Relaxed structures: Ba3SeO6

In Ba3SeO6, every Ba atom was replaced by Ca or Sr. Each began in the structure of Ba3SeO6, and the atoms and the lattice relaxed within its symmetry.

Ba3SeO6 (R-3), relaxed in PBEsol (our DFT code):
{"group": "R-3", "cell": {"a": 6.101, "c": 14.453}, "sites": [["Ba", "3a", 0, 0, 0], ["Ba", "6c", 0, 0, 0.2538], ["O", "18f", 0.058, 0.4775, 0.2395], ["Se", "3b", 0, 0, 0.5]]}

Ba3SeO6 (R-3), relaxed in TM (VASP):
{"group": "R-3", "cell": {"a": 6.111, "c": 14.63}, "sites": [["Ba", "3a", 0, 0, 0], ["Ba", "6c", 0, 0, 0.2523], ["O", "18f", 0.0555, 0.4866, 0.2387], ["Se", "3b", 0, 0, 0.5]]}

Ca3SeO6 (R-3), relaxed in PBEsol (our DFT code):
{"group": "R-3", "cell": {"a": 5.632, "c": 13.204}, "sites": [["Ca", "3a", 0, 0, 0], ["Ca", "6c", 0, 0, 0.2642], ["O", "18f", 0.0499, 0.4352, 0.2463], ["Se", "3b", 0, 0, 0.5]]}

Ca3SeO6 (R-3), relaxed in r2SCAN (our DFT code):
{"group": "R-3", "cell": {"a": 5.643, "c": 13.241}, "sites": [["Ca", "3a", 0, 0, 0], ["Ca", "6c", 0, 0, 0.263], ["O", "18f", 0.0505, 0.4375, 0.2456], ["Se", "3b", 0, 0, 0.5]]}

Ca3SeO6 (R-3), relaxed in TM (VASP):
{"group": "R-3", "cell": {"a": 5.667, "c": 13.244}, "sites": [["Ca", "3a", 0, 0, 0], ["Ca", "6c", 0, 0, 0.2606], ["O", "18f", 0.0486, 0.4387, 0.2458], ["Se", "3b", 0, 0, 0.5]]}

Sr3SeO6 (R-3), relaxed in r2SCAN (our DFT code):
{"group": "R-3", "cell": {"a": 5.89, "c": 13.819}, "sites": [["O", "18f", 0.0551, 0.4577, 0.2422], ["Se", "3b", 0, 0, 0.5], ["Sr", "3a", 0, 0, 0], ["Sr", "6c", 0, 0, 0.2572]]}

Sr3SeO6 (R-3), relaxed in TM (VASP):
{"group": "R-3", "cell": {"a": 5.903, "c": 13.85}, "sites": [["O", "18f", 0.053, 0.4591, 0.2424], ["Se", "3b", 0, 0, 0.5], ["Sr", "3a", 0, 0, 0], ["Sr", "6c", 0, 0, 0.2561]]}

Sr3SeO6 (R-3), held on the lattice of Ba3SeO6, relaxed in PBEsol (our DFT code):
{"group": "R-3", "cell": {"a": 6.101, "c": 14.453}, "sites": [["O", "18f", 0.0592, 0.271, 0.5758], ["Se", "3b", 0, 0, 0.5], ["Sr", "3a", 0, 0, 0], ["Sr", "6c", 0, 0, 0.2667]]}

Sr3SeO6 (R-3), held on the lattice of Ba3SeO6, relaxed in r2SCAN (our DFT code):
{"group": "R-3", "cell": {"a": 6.128, "c": 14.607}, "sites": [["O", "18f", 0.0618, 0.2704, 0.5747], ["Se", "3b", 0, 0, 0.5], ["Sr", "3a", 0, 0, 0], ["Sr", "6c", 0, 0, 0.265]]}

Sr3SeO6 (R-3), held on the lattice of Ba3SeO6, relaxed in TM (VASP):
{"group": "R-3", "cell": {"a": 6.112, "c": 14.63}, "sites": [["O", "18f", 0.0586, 0.4605, 0.2413], ["Se", "3b", 0, 0, 0.5], ["Sr", "3a", 0, 0, 0], ["Sr", "6c", 0, 0, 0.2615]]}
